Relaxed structures from a DFT study of the etch step (*Si)SiF3 + HF(g) + NH3(g) → *SiH + NH3(g) + SiF4(g) (HF breaking the last Si-Si back bond, with NH3 as the proton's relay; once the site has reacted with 2 HF) on Si(110), with one H on each top Si atom

They can include metastable forms, forms that only their symmetry keeps from distorting, and reference structures, such as a clean host or a free molecule. Many lattices were held, and may come from another functional. Learned potentials proposed many of the starting structures, and made any amorphous part.

A slab (4 F, 29 H, 1 N and 60 Si atoms), relaxed in r2SCAN+rVV10 with the first 24 atoms held:
94
Lattice="11.531 0 0 0 10.8715 0 0 0 27.5" pbc="T T F"
H 0 0.874 6
H 3.844 0.874 6
H 7.687 0.874 6
H 1.922 3.203 6
H 5.766 3.203 6
H 9.609 3.203 6
H 0 6.309 6
H 3.844 6.309 6
H 7.687 6.309 6
H 1.922 8.639 6
H 5.766 8.639 6
H 9.609 8.639 6
Si 0 0 7.214
Si 3.844 0 7.214
Si 7.687 0 7.214
Si 1.922 4.077 7.214
Si 5.766 4.077 7.214
Si 9.609 4.077 7.214
Si 0 5.436 7.214
Si 3.844 5.436 7.214
Si 7.687 5.436 7.214
Si 1.922 9.513 7.214
Si 5.766 9.513 7.214
Si 9.609 9.513 7.214
Si 0.011 1.389 9.101
Si 3.853 1.367 9.127
Si 7.674 1.369 9.124
Si 1.94 2.722 9.12
Si 9.601 2.712 9.112
Si 0.001 6.788 9.116
Si 3.853 6.776 9.145
Si 7.671 6.786 9.122
Si 1.925 8.141 9.118
Si 9.606 8.143 9.111
Si 5.758 8.154 9.124
Si 5.764 2.741 9.193
Si 3.829 0.005 11.036
Si 7.678 0.004 11.029
Si 0.014 0.054 11.011
Si 9.595 4.062 11.024
Si 0.006 5.384 10.997
Si 7.683 5.428 11.041
Si 1.904 9.534 11.004
Si 5.751 9.53 11.028
Si 9.634 9.578 10.963
Si 1.938 4.051 11.054
Si 3.847 5.42 11.087
Si 5.764 4.056 11.208
Si 7.76 6.93 12.827
Si 9.696 8.191 12.809
Si 9.583 2.712 12.946
Si 0.003 6.771 12.859
Si 1.893 8.149 12.882
Si 5.775 8.178 12.935
Si 3.803 1.274 13.016
Si 7.71 1.283 13.002
Si 11.528 1.391 12.951
Si 1.936 2.73 13.004
Si 3.835 6.839 12.951
Si 5.748 2.592 13.163
H 6.457 4.937 14.389
Si 7.733 5.615 14.707
Si 9.534 4.137 14.802
Si 11.448 5.465 14.787
Si 9.7 9.41 14.769
Si 1.842 9.451 14.813
Si 11.524 10.863 14.821
Si 1.837 4.155 14.88
Si 5.783 9.468 14.893
Si 3.782 10.714 14.897
Si 7.792 10.707 14.863
Si 3.495 5.815 15.029
Si 5.622 2.854 15.549
H 4.784 5.434 15.647
H 2.935 6.867 15.919
H 7.58 6.377 15.974
H 11.439 6.351 15.989
H 9.75 8.496 15.952
H 1.711 8.615 16.039
H 8.083 0.639 16.082
H 3.624 0.653 16.132
H 11.506 0.819 16.065
F 5.937 1.407 16.12
F 4.162 3.118 16.088
H 1.706 3.341 16.119
H 9.508 3.321 16.056
H 5.787 8.525 16.053
F 6.613 3.741 16.421
H 8.217 2.689 18.042
H 8.024 1.099 18.353
N 7.822 2.029 18.704
F 5.286 2.457 18.744
H 6.25 2.286 18.768
H 8.313 2.14 19.584

A slab (4 F, 29 H, 1 N and 60 Si atoms), relaxed in r2SCAN+rVV10 with the first 24 atoms held:
94
Lattice="11.531 0 0 0 10.8715 0 0 0 27.5" pbc="T T F"
H 0 0.874 6
H 3.844 0.874 6
H 7.687 0.874 6
H 1.922 3.203 6
H 5.766 3.203 6
H 9.609 3.203 6
H 0 6.309 6
H 3.844 6.309 6
H 7.687 6.309 6
H 1.922 8.639 6
H 5.766 8.639 6
H 9.609 8.639 6
Si 0 0 7.214
Si 3.844 0 7.214
Si 7.687 0 7.214
Si 1.922 4.077 7.214
Si 5.766 4.077 7.214
Si 9.609 4.077 7.214
Si 0 5.436 7.214
Si 3.844 5.436 7.214
Si 7.687 5.436 7.214
Si 1.922 9.513 7.214
Si 5.766 9.513 7.214
Si 9.609 9.513 7.214
Si 0.003 1.388 9.102
Si 3.857 1.369 9.123
Si 7.673 1.368 9.127
Si 1.937 2.717 9.119
Si 9.597 2.716 9.119
Si 0.001 6.789 9.111
Si 3.854 6.776 9.145
Si 7.672 6.783 9.132
Si 1.926 8.143 9.117
Si 9.606 8.142 9.111
Si 5.761 8.154 9.126
Si 5.765 2.744 9.19
Si 3.839 0.015 11.035
Si 7.685 0.009 11.039
Si 0.006 0.054 11.015
Si 1.936 4.052 11.048
Si 9.593 4.063 11.04
Si 0.005 5.386 10.989
Si 5.758 9.531 11.029
Si 1.912 9.555 10.99
Si 9.627 9.568 10.969
Si 3.851 5.412 11.077
Si 7.672 5.415 11.052
Si 5.762 4.035 11.214
Si 0.022 6.804 12.824
Si 9.671 8.168 12.812
Si 11.525 1.411 12.945
Si 3.825 6.834 12.936
Si 7.731 6.889 12.864
Si 1.903 8.175 12.861
Si 5.759 8.168 12.933
Si 3.818 1.301 13
Si 7.687 1.298 13.008
Si 1.943 2.734 12.999
Si 9.576 2.72 12.974
Si 5.746 2.624 13.2
Si 0.005 5.52 14.747
Si 9.64 4.203 14.8
Si 7.853 5.7 14.845
Si 9.683 9.408 14.762
Si 1.832 9.468 14.797
Si 7.747 10.67 14.843
Si 11.503 10.868 14.797
Si 1.885 4.164 14.87
H 6.532 5.038 14.892
Si 5.736 9.458 14.886
Si 3.764 10.744 14.877
Si 3.498 5.843 15.03
F 7.497 2.809 15.541
Si 5.809 2.894 15.648
H 4.774 5.532 15.699
F 4.182 3.058 15.763
H 2.878 6.906 15.868
H 11.511 6.404 15.955
H 7.944 6.604 16.029
H 9.77 8.521 15.962
H 1.696 8.641 16.029
H 3.601 0.656 16.126
H 11.473 0.811 16.056
H 1.711 3.372 16.122
H 9.829 3.45 16.095
H 5.739 8.53 16.06
H 7.974 0.476 16.156
F 5.811 1.475 16.465
F 6.029 3.918 16.958
H 8.873 2.882 17.401
H 7.8 1.636 17.546
H 7.288 3.185 17.812
N 8.086 2.53 17.969
H 8.333 2.429 18.948

A slab (4 F, 29 H, 1 N and 60 Si atoms), relaxed in r2SCAN+rVV10 with the first 24 atoms held:
94
Lattice="11.531 0 0 0 10.8715 0 0 0 27.5" pbc="T T F"
H 0 0.874 6
H 3.844 0.874 6
H 7.687 0.874 6
H 1.922 3.203 6
H 5.766 3.203 6
H 9.609 3.203 6
H 0 6.309 6
H 3.844 6.309 6
H 7.687 6.309 6
H 1.922 8.639 6
H 5.766 8.639 6
H 9.609 8.639 6
Si 0 0 7.214
Si 3.844 0 7.214
Si 7.687 0 7.214
Si 1.922 4.077 7.214
Si 5.766 4.077 7.214
Si 9.609 4.077 7.214
Si 0 5.436 7.214
Si 3.844 5.436 7.214
Si 7.687 5.436 7.214
Si 1.922 9.513 7.214
Si 5.766 9.513 7.214
Si 9.609 9.513 7.214
Si 0.004 1.388 9.102
Si 3.858 1.369 9.123
Si 7.673 1.369 9.126
Si 1.938 2.716 9.118
Si 9.597 2.715 9.118
Si 0.001 6.79 9.11
Si 3.855 6.775 9.144
Si 7.672 6.782 9.132
Si 1.927 8.143 9.117
Si 9.605 8.142 9.111
Si 5.761 8.153 9.125
Si 5.765 2.745 9.194
Si 3.84 0.018 11.037
Si 7.684 0.013 11.039
Si 0.007 0.055 11.015
Si 1.937 4.049 11.047
Si 9.594 4.06 11.039
Si 0.006 5.383 10.985
Si 5.759 9.532 11.027
Si 1.914 9.558 10.987
Si 9.626 9.572 10.966
Si 3.851 5.408 11.075
Si 7.672 5.412 11.051
Si 5.762 4.033 11.225
Si 0.023 6.803 12.816
Si 9.674 8.167 12.803
Si 11.526 1.408 12.948
Si 3.823 6.834 12.93
Si 7.735 6.889 12.859
Si 1.902 8.174 12.854
Si 5.76 8.161 12.923
Si 3.818 1.299 13.007
Si 7.692 1.298 13.01
Si 1.943 2.733 13
Si 9.581 2.724 12.977
Si 5.748 2.619 13.221
Si 0.009 5.527 14.742
Si 9.65 4.204 14.806
H 6.542 4.992 14.824
Si 7.849 5.683 14.828
Si 9.682 9.398 14.757
Si 1.828 9.458 14.795
Si 7.746 10.659 14.834
Si 11.5 10.861 14.801
Si 1.884 4.167 14.868
Si 5.736 9.447 14.875
Si 3.762 10.73 14.874
Si 3.509 5.836 15.021
F 7.507 2.784 15.571
Si 5.775 2.899 15.677
H 4.792 5.507 15.664
F 4.144 3.012 15.777
H 11.521 6.414 15.948
H 2.91 6.897 15.876
H 7.894 6.571 16.025
H 9.763 8.506 15.954
H 1.696 8.625 16.023
H 7.957 0.463 16.143
H 3.612 0.63 16.132
H 11.468 0.796 16.067
H 1.709 3.382 16.122
H 9.808 3.453 16.097
H 5.744 8.523 16.053
F 5.802 1.488 16.526
F 6.012 3.946 16.92
H 8.054 2.561 16.995
H 7.162 1.677 18.035
N 7.999 2.269 18.014
H 8.828 1.751 18.292
H 7.857 3.097 18.588

A slab (4 F, 29 H, 1 N and 60 Si atoms), relaxed in r2SCAN+rVV10 with the first 24 atoms held:
94
Lattice="11.531 0 0 0 10.8715 0 0 0 27.5" pbc="T T F"
H 0 0.874 6
H 3.844 0.874 6
H 7.687 0.874 6
H 1.922 3.203 6
H 5.766 3.203 6
H 9.609 3.203 6
H 0 6.309 6
H 3.844 6.309 6
H 7.687 6.309 6
H 1.922 8.639 6
H 5.766 8.639 6
H 9.609 8.639 6
Si 0 0 7.214
Si 3.844 0 7.214
Si 7.687 0 7.214
Si 1.922 4.077 7.214
Si 5.766 4.077 7.214
Si 9.609 4.077 7.214
Si 0 5.436 7.214
Si 3.844 5.436 7.214
Si 7.687 5.436 7.214
Si 1.922 9.513 7.214
Si 5.766 9.513 7.214
Si 9.609 9.513 7.214
Si 3.856 1.362 9.124
Si 7.676 1.362 9.12
Si 11.529 1.371 9.114
Si 1.929 2.717 9.125
Si 5.766 2.736 9.138
Si 9.6 2.718 9.124
Si 0 6.799 9.122
Si 3.848 6.789 9.133
Si 7.683 6.787 9.138
Si 1.927 8.149 9.123
Si 5.766 8.148 9.122
Si 9.604 8.149 9.128
Si 7.676 0.013 11.045
Si 1.933 4.089 11.036
Si 9.599 4.091 11.035
Si -0.001 5.435 11.034
Si 3.876 5.412 11.042
Si 1.933 9.529 11.023
Si 5.764 9.512 11.033
Si 9.599 9.527 11.036
Si 0.002 10.868 11.015
Si 3.854 0.016 11.052
Si 5.764 4.006 11.118
Si 7.654 5.415 11.054
Si 0.012 1.409 12.888
Si 3.957 1.426 12.93
Si 7.565 1.453 12.901
Si 1.978 2.703 12.93
Si 9.571 2.692 12.92
Si 0.006 6.806 12.947
Si 1.932 8.155 12.924
Si 9.6 8.152 12.948
Si 3.843 6.78 12.955
Si 7.672 6.784 12.978
Si 5.755 8.146 12.954
Si 5.755 2.934 13.223
Si 7.641 0.003 14.742
Si 0.035 10.868 14.739
Si 3.848 0.035 14.823
Si 1.938 4.055 14.841
Si 9.647 4.082 14.798
Si 0.033 5.4 14.823
Si 1.948 9.534 14.822
Si 9.604 9.577 14.831
Si 5.736 9.517 14.852
Si 7.917 5.621 15.008
Si 3.616 5.66 15.004
H 6.704 4.967 15.549
H 4.877 5.146 15.57
H 0.119 0.882 15.978
H 7.556 0.864 16.001
H 9.688 3.247 16.05
H 8.359 6.612 16.041
H 3.104 6.677 15.976
H 3.839 0.857 16.075
H 1.881 3.204 16.075
H 0.005 6.236 16.066
H 1.868 8.73 16.08
H 5.783 8.669 16.088
H 9.631 8.798 16.115
H 8.772 0.95 16.89
H 10.457 1.031 16.9
F 5.271 3.085 17.214
N 9.606 1.118 17.508
H 9.535 2.064 17.88
F 7.679 3.26 18.059
F 6.139 5.297 18.248
H 9.637 0.423 18.251
Si 6.194 3.742 18.274
F 5.77 3.25 19.7

A slab (4 F, 29 H, 1 N and 60 Si atoms), relaxed in r2SCAN+rVV10 with the first 24 atoms held:
94
Lattice="11.531 0 0 0 10.8715 0 0 0 27.5" pbc="T T F"
H 0 0.874 6
H 3.844 0.874 6
H 7.687 0.874 6
H 1.922 3.203 6
H 5.766 3.203 6
H 9.609 3.203 6
H 0 6.309 6
H 3.844 6.309 6
H 7.687 6.309 6
H 1.922 8.639 6
H 5.766 8.639 6
H 9.609 8.639 6
Si 0 0 7.214
Si 3.844 0 7.214
Si 7.687 0 7.214
Si 1.922 4.077 7.214
Si 5.766 4.077 7.214
Si 9.609 4.077 7.214
Si 0 5.436 7.214
Si 3.844 5.436 7.214
Si 7.687 5.436 7.214
Si 1.922 9.513 7.214
Si 5.766 9.513 7.214
Si 9.609 9.513 7.214
Si 3.852 1.361 9.125
Si 7.68 1.361 9.123
Si 11.53 1.37 9.118
Si 1.928 2.718 9.125
Si 5.766 2.732 9.139
Si 9.602 2.719 9.124
Si 0 6.794 9.123
Si 3.846 6.792 9.129
Si 7.686 6.79 9.135
Si 1.922 8.149 9.123
Si 5.767 8.148 9.122
Si 9.608 8.149 9.124
Si 7.688 0 11.039
Si 11.53 0.007 11.027
Si 1.93 4.084 11.04
Si 9.602 4.083 11.039
Si -0.001 5.428 11.035
Si 3.863 5.424 11.042
Si 1.917 9.525 11.026
Si 5.769 9.513 11.032
Si 9.613 9.519 11.031
Si 3.847 10.87 11.041
Si 5.766 4.04 11.098
Si 7.668 5.424 11.053
Si 0.003 1.382 12.932
Si 3.924 1.401 12.922
Si 7.613 1.4 12.92
Si 1.957 2.695 12.935
Si 9.58 2.696 12.934
Si 3.84 6.822 12.933
Si 1.906 8.16 12.934
Si 9.615 8.156 12.945
Si 7.685 6.803 12.963
Si 11.529 6.782 12.954
Si 5.768 8.165 12.962
Si 5.77 2.853 13.126
Si 0.001 0.024 14.835
Si 1.928 4.055 14.842
Si 9.621 4.051 14.842
Si 0.007 5.381 14.846
Si 1.9 9.532 14.838
Si 9.627 9.541 14.843
Si 3.829 10.854 14.797
Si 7.7 10.868 14.803
Si 3.604 5.668 14.949
Si 5.768 9.535 14.868
Si 7.958 5.673 15
H 5.752 3.04 15.232
H 4.881 5.153 15.483
H 6.711 5.142 15.597
H 3.154 6.661 15.974
H 8.45 6.678 15.989
H 3.777 0.82 16.057
H 7.732 0.839 16.054
H 0.006 0.881 16.062
H 1.963 3.22 16.088
H 9.609 3.202 16.078
H 0 6.235 16.074
H 1.897 8.703 16.082
H 5.77 8.671 16.09
H 9.637 8.72 16.09
N 5.716 2.775 16.319
H 4.998 2.047 16.419
H 6.626 2.393 16.579
H 5.475 3.593 16.875
F 4.291 4.675 18.233
F 2.032 5.864 18.382
F 4.221 7.218 18.478
Si 3.512 5.887 18.865
F 3.554 5.717 20.417

A slab (4 F, 29 H, 1 N and 60 Si atoms), relaxed in r2SCAN+rVV10 with the first 24 atoms held:
94
Lattice="11.531 0 0 0 10.8715 0 0 0 27.5" pbc="T T F"
H 0 0.874 6
H 3.844 0.874 6
H 7.687 0.874 6
H 1.922 3.203 6
H 5.766 3.203 6
H 9.609 3.203 6
H 0 6.309 6
H 3.844 6.309 6
H 7.687 6.309 6
H 1.922 8.639 6
H 5.766 8.639 6
H 9.609 8.639 6
Si 0 0 7.214
Si 3.844 0 7.214
Si 7.687 0 7.214
Si 1.922 4.077 7.214
Si 5.766 4.077 7.214
Si 9.609 4.077 7.214
Si 0 5.436 7.214
Si 3.844 5.436 7.214
Si 7.687 5.436 7.214
Si 1.922 9.513 7.214
Si 5.766 9.513 7.214
Si 9.609 9.513 7.214
Si 0 1.367 9.121
Si 3.846 1.358 9.128
Si 7.686 1.358 9.126
Si 1.926 2.718 9.126
Si 5.766 2.717 9.12
Si 9.605 2.718 9.125
Si 0 6.794 9.121
Si 3.845 6.795 9.131
Si 7.687 6.794 9.134
Si 1.921 8.151 9.124
Si 5.766 8.152 9.127
Si 9.61 8.151 9.124
Si 0.002 0.008 11.034
Si 1.927 4.08 11.043
Si 5.766 4.072 11.036
Si 9.606 4.081 11.04
Si 0.001 5.431 11.035
Si 1.917 9.516 11.034
Si 5.765 9.509 11.046
Si 9.616 9.518 11.033
Si 3.843 10.866 11.044
Si 7.688 10.864 11.04
Si 3.849 5.434 11.051
Si 7.683 5.435 11.057
Si 0.003 1.376 12.946
Si 5.765 2.686 12.927
Si 9.599 2.711 12.946
Si 0.001 6.788 12.949
Si 1.916 8.157 12.948
Si 9.618 8.157 12.945
Si 3.842 1.343 12.969
Si 7.688 1.344 12.96
Si 1.935 2.716 12.955
Si 3.846 6.807 12.962
Si 7.689 6.808 12.971
Si 5.767 8.166 12.98
H 5.768 3.553 14.135
Si 0.004 0.01 14.845
Si 11.529 5.402 14.845
Si 1.908 4.068 14.868
Si 9.622 4.065 14.853
Si 1.909 9.524 14.856
Si 5.765 9.529 14.895
Si 9.63 9.526 14.851
Si 3.832 10.858 14.888
Si 7.702 10.852 14.872
Si 3.617 5.643 14.984
Si 7.929 5.655 15.001
H 4.864 5.059 15.513
H 6.678 5.066 15.523
H 3.178 6.672 15.973
H 8.381 6.657 16.009
H 7.751 0.842 16.09
H 0.002 0.874 16.066
H 3.788 0.854 16.098
H 1.909 3.218 16.097
H 9.624 3.207 16.079
H 11.513 6.27 16.06
H 5.775 8.635 16.095
H 1.858 8.674 16.084
H 9.676 8.679 16.08
H 6.766 3.029 16.801
N 5.822 2.669 16.909
H 5.273 3.418 17.319
H 5.875 1.93 17.603
F 1.639 6.428 18.296
F 3.848 5.141 18.359
F 3.859 7.703 18.403
Si 3.095 6.421 18.856
F 3.042 6.391 20.417

A slab (4 F, 29 H, 1 N and 60 Si atoms), relaxed in r2SCAN+rVV10 with the first 24 atoms held:
94
Lattice="11.531 0 0 0 10.8715 0 0 0 27.5" pbc="T T F"
H 0 0.874 6
H 3.844 0.874 6
H 7.687 0.874 6
H 1.922 3.203 6
H 5.766 3.203 6
H 9.609 3.203 6
H 0 6.309 6
H 3.844 6.309 6
H 7.687 6.309 6
H 1.922 8.639 6
H 5.766 8.639 6
H 9.609 8.639 6
Si 0 0 7.214
Si 3.844 0 7.214
Si 7.687 0 7.214
Si 1.922 4.077 7.214
Si 5.766 4.077 7.214
Si 9.609 4.077 7.214
Si 0 5.436 7.214
Si 3.844 5.436 7.214
Si 7.687 5.436 7.214
Si 1.922 9.513 7.214
Si 5.766 9.513 7.214
Si 9.609 9.513 7.214
Si 0.009 1.389 9.101
Si 3.854 1.368 9.126
Si 7.675 1.372 9.118
Si 1.938 2.723 9.12
Si 9.602 2.714 9.113
Si 0.001 6.788 9.115
Si 3.854 6.774 9.144
Si 7.673 6.783 9.125
Si 1.926 8.139 9.117
Si 9.606 8.143 9.113
Si 5.76 8.151 9.124
Si 5.765 2.743 9.198
Si 3.833 0 11.03
Si 7.681 0.005 11.016
Si 0.011 0.052 11.009
Si 9.598 4.061 11.03
Si 0.004 5.389 11
Si 1.903 9.536 10.999
Si 5.757 9.527 11.027
Si 9.634 9.572 10.971
Si 1.936 4.052 11.053
Si 3.847 5.419 11.084
Si 7.687 5.43 11.052
Si 5.767 4.058 11.221
Si 7.765 6.931 12.841
Si 9.693 8.211 12.84
Si 11.529 6.78 12.86
Si 3.832 6.853 12.935
Si 1.887 8.155 12.877
Si 5.778 8.181 12.94
Si 3.798 1.268 13.011
Si 7.719 1.274 12.989
Si 11.528 1.368 12.962
Si 1.93 2.72 12.996
Si 9.593 2.706 12.952
Si 5.751 2.569 13.174
H 6.525 4.843 14.357
Si 7.755 5.589 14.706
Si 9.572 4.134 14.811
Si 11.477 5.472 14.788
Si 1.838 9.44 14.817
Si 9.701 9.409 14.826
Si 1.859 4.151 14.867
Si 5.79 9.481 14.893
Si 3.776 10.704 14.883
Si 7.8 10.716 14.854
Si 11.525 10.861 14.856
Si 3.538 5.789 14.992
H 4.857 5.364 15.509
Si 5.64 2.829 15.573
H 8.048 0.726 16.016
H 7.539 6.324 15.979
H 11.475 6.353 15.994
H 3.057 6.81 15.961
H 9.735 8.447 15.961
H 1.739 8.578 16.028
H 3.607 0.658 16.107
H 0.014 0.85 16.072
H 1.74 3.342 16.111
H 9.547 3.321 16.066
H 5.79 8.546 16.06
F 5.897 1.402 16.245
F 4.211 3.141 16.189
F 6.659 3.69 16.451
F 9.671 10.508 17.831
H 8.455 2.471 18.025
H 9.117 0.407 18.101
H 7.237 1.418 18.246
N 8.198 1.615 18.509
H 8.214 1.811 19.504

A slab (4 F, 29 H, 1 N and 60 Si atoms), relaxed in r2SCAN+rVV10 with the first 24 atoms held:
94
Lattice="11.531 0 0 0 10.8715 0 0 0 27.5" pbc="T T F"
H 0 0.874 6
H 3.844 0.874 6
H 7.687 0.874 6
H 1.922 3.203 6
H 5.766 3.203 6
H 9.609 3.203 6
H 0 6.309 6
H 3.844 6.309 6
H 7.687 6.309 6
H 1.922 8.639 6
H 5.766 8.639 6
H 9.609 8.639 6
Si 0 0 7.214
Si 3.844 0 7.214
Si 7.687 0 7.214
Si 1.922 4.077 7.214
Si 5.766 4.077 7.214
Si 9.609 4.077 7.214
Si 0 5.436 7.214
Si 3.844 5.436 7.214
Si 7.687 5.436 7.214
Si 1.922 9.513 7.214
Si 5.766 9.513 7.214
Si 9.609 9.513 7.214
Si 0.01 1.39 9.097
Si 3.854 1.368 9.128
Si 7.674 1.371 9.125
Si 1.939 2.722 9.119
Si 9.601 2.714 9.114
Si 0.001 6.787 9.116
Si 3.854 6.775 9.143
Si 7.672 6.783 9.124
Si 1.926 8.14 9.117
Si 9.605 8.142 9.11
Si 5.76 8.153 9.125
Si 5.765 2.743 9.198
Si 3.832 0.002 11.034
Si 7.679 0.008 11.031
Si 0.013 0.051 11
Si 9.598 4.06 11.03
Si 0.006 5.387 11
Si 7.686 5.429 11.049
Si 1.904 9.536 11
Si 5.756 9.528 11.03
Si 9.633 9.575 10.964
Si 1.938 4.049 11.052
Si 3.847 5.421 11.083
Si 5.765 4.058 11.217
Si 7.764 6.929 12.837
Si 9.694 8.203 12.821
Si 11.529 1.365 12.947
Si 0.004 6.779 12.858
Si 3.829 6.851 12.937
Si 1.889 8.162 12.884
Si 5.776 8.177 12.939
Si 3.8 1.267 13.017
Si 7.716 1.283 13.01
Si 1.93 2.715 12.994
Si 9.596 2.707 12.952
Si 5.746 2.583 13.174
H 6.518 4.864 14.362
Si 7.757 5.596 14.707
Si 9.572 4.139 14.808
Si 11.478 5.475 14.79
Si 1.839 9.437 14.834
Si 9.704 9.401 14.799
Si 11.527 10.857 14.838
Si 1.856 4.147 14.863
Si 5.785 9.47 14.894
Si 3.778 10.704 14.893
Si 7.797 10.702 14.865
Si 3.533 5.786 14.995
H 4.85 5.367 15.521
Si 5.638 2.846 15.567
H 9.728 8.45 15.944
H 11.528 0.896 16.017
H 7.557 6.339 15.979
H 11.478 6.356 15.996
H 3.039 6.807 15.957
H 1.727 8.575 16.039
H 8.049 0.648 16.083
H 3.62 0.655 16.12
H 1.735 3.339 16.108
H 9.539 3.331 16.066
H 5.787 8.531 16.057
F 5.919 1.405 16.184
F 4.205 3.129 16.189
F 6.646 3.712 16.446
H 9.521 1.495 17.534
F 11.152 9.801 17.843
H 10.673 10.63 18.072
N 9.91 1.103 18.387
H 10.532 1.801 18.781
H 9.141 0.978 19.036

A slab (4 F, 29 H, 1 N and 60 Si atoms), relaxed in r2SCAN+rVV10 with the first 24 atoms held:
94
Lattice="11.531 0 0 0 10.8715 0 0 0 27.5" pbc="T T F"
H 0 0.874 6
H 3.844 0.874 6
H 7.687 0.874 6
H 1.922 3.203 6
H 5.766 3.203 6
H 9.609 3.203 6
H 0 6.309 6
H 3.844 6.309 6
H 7.687 6.309 6
H 1.922 8.639 6
H 5.766 8.639 6
H 9.609 8.639 6
Si 0 0 7.214
Si 3.844 0 7.214
Si 7.687 0 7.214
Si 1.922 4.077 7.214
Si 5.766 4.077 7.214
Si 9.609 4.077 7.214
Si 0 5.436 7.214
Si 3.844 5.436 7.214
Si 7.687 5.436 7.214
Si 1.922 9.513 7.214
Si 5.766 9.513 7.214
Si 9.609 9.513 7.214
Si 0.011 1.389 9.1
Si 3.853 1.366 9.128
Si 7.675 1.369 9.124
Si 1.94 2.723 9.12
Si 9.601 2.712 9.112
Si 0.002 6.787 9.116
Si 3.853 6.775 9.146
Si 7.672 6.786 9.121
Si 1.926 8.141 9.118
Si 9.608 8.143 9.11
Si 5.758 8.153 9.124
Si 5.764 2.741 9.193
Si 3.829 0.004 11.038
Si 7.68 0.002 11.028
Si 0.014 0.055 11.011
Si 9.596 4.062 11.025
Si 0.007 5.384 10.999
Si 7.684 5.427 11.041
Si 1.904 9.534 11.005
Si 5.752 9.528 11.028
Si 9.636 9.576 10.964
Si 1.939 4.05 11.055
Si 3.847 5.42 11.088
Si 5.765 4.056 11.209
Si 7.759 6.929 12.826
Si 9.695 8.188 12.81
Si 9.584 2.712 12.949
Si 0.003 6.77 12.861
Si 1.892 8.15 12.884
Si 5.774 8.177 12.936
Si 3.804 1.274 13.019
Si 7.714 1.28 13
Si 11.529 1.389 12.953
Si 1.936 2.73 13.007
Si 3.834 6.839 12.952
Si 5.755 2.588 13.161
H 6.459 4.933 14.379
Si 7.732 5.613 14.703
Si 9.534 4.137 14.808
Si 11.447 5.466 14.792
Si 9.701 9.404 14.773
Si 1.841 9.451 14.816
Si 11.521 10.861 14.825
Si 1.836 4.156 14.885
Si 5.785 9.465 14.894
Si 3.784 10.711 14.898
Si 7.794 10.703 14.86
Si 3.497 5.813 15.03
Si 5.623 2.851 15.545
H 4.79 5.43 15.636
H 2.948 6.864 15.925
H 7.576 6.379 15.967
H 11.44 6.355 15.992
H 9.747 8.489 15.953
H 1.709 8.609 16.037
H 3.631 0.646 16.135
H 8.084 0.632 16.082
H 11.496 0.818 16.068
F 5.944 1.414 16.142
F 4.15 3.103 16.053
H 1.706 3.342 16.124
H 9.497 3.322 16.061
H 5.79 8.525 16.055
F 6.598 3.753 16.419
H 7.905 1.581 17.974
H 8.146 3.114 18.478
N 7.703 2.235 18.725
F 5.161 2.589 18.733
H 6.129 2.444 18.78
H 8.147 1.888 19.567

A slab (4 F, 29 H, 1 N and 60 Si atoms), relaxed in r2SCAN+rVV10 with the first 24 atoms held:
94
Lattice="11.531 0 0 0 10.8715 0 0 0 27.5" pbc="T T F"
H 0 0.874 6
H 3.844 0.874 6
H 7.687 0.874 6
H 1.922 3.203 6
H 5.766 3.203 6
H 9.609 3.203 6
H 0 6.309 6
H 3.844 6.309 6
H 7.687 6.309 6
H 1.922 8.639 6
H 5.766 8.639 6
H 9.609 8.639 6
Si 0 0 7.214
Si 3.844 0 7.214
Si 7.687 0 7.214
Si 1.922 4.077 7.214
Si 5.766 4.077 7.214
Si 9.609 4.077 7.214
Si 0 5.436 7.214
Si 3.844 5.436 7.214
Si 7.687 5.436 7.214
Si 1.922 9.513 7.214
Si 5.766 9.513 7.214
Si 9.609 9.513 7.214
Si 0.011 1.389 9.101
Si 3.853 1.366 9.128
Si 7.675 1.369 9.123
Si 1.94 2.722 9.12
Si 9.601 2.712 9.112
Si 0.002 6.787 9.116
Si 3.853 6.775 9.145
Si 7.672 6.786 9.121
Si 1.926 8.141 9.119
Si 9.608 8.143 9.111
Si 5.758 8.153 9.124
Si 5.764 2.741 9.193
Si 3.83 0.005 11.039
Si 7.679 0.002 11.027
Si 0.014 0.055 11.011
Si 9.596 4.062 11.025
Si 0.007 5.384 10.998
Si 7.685 5.428 11.041
Si 1.904 9.534 11.005
Si 5.751 9.528 11.029
Si 9.636 9.576 10.964
Si 1.939 4.05 11.054
Si 3.848 5.421 11.087
Si 5.766 4.057 11.208
Si 7.759 6.928 12.827
Si 9.696 8.188 12.81
Si 9.584 2.712 12.948
Si 0.004 6.77 12.86
Si 1.893 8.15 12.884
Si 5.775 8.176 12.937
Si 3.805 1.275 13.02
Si 7.714 1.28 12.998
Si 11.529 1.39 12.952
Si 1.936 2.731 13.007
Si 3.834 6.838 12.953
Si 5.756 2.589 13.16
H 6.456 4.938 14.391
Si 7.733 5.615 14.708
Si 9.533 4.135 14.807
Si 11.447 5.466 14.79
Si 9.703 9.405 14.772
Si 1.843 9.451 14.816
Si 11.523 10.862 14.823
Si 1.835 4.155 14.884
Si 5.786 9.466 14.894
Si 3.786 10.712 14.899
Si 7.795 10.703 14.857
Si 3.494 5.814 15.031
Si 5.626 2.854 15.543
H 4.785 5.436 15.644
H 2.938 6.868 15.92
F 4.153 3.108 16.049
H 7.584 6.384 15.971
H 11.439 6.356 15.991
H 9.749 8.491 15.953
H 1.709 8.612 16.038
H 3.632 0.646 16.137
H 8.086 0.635 16.077
H 11.498 0.819 16.067
F 5.943 1.413 16.134
H 1.705 3.341 16.122
H 9.499 3.32 16.06
H 5.793 8.527 16.057
F 6.6 3.747 16.427
H 7.838 1.461 17.99
H 8.131 2.986 18.485
N 7.659 2.124 18.737
F 5.128 2.553 18.724
H 6.09 2.38 18.784
H 8.095 1.766 19.58
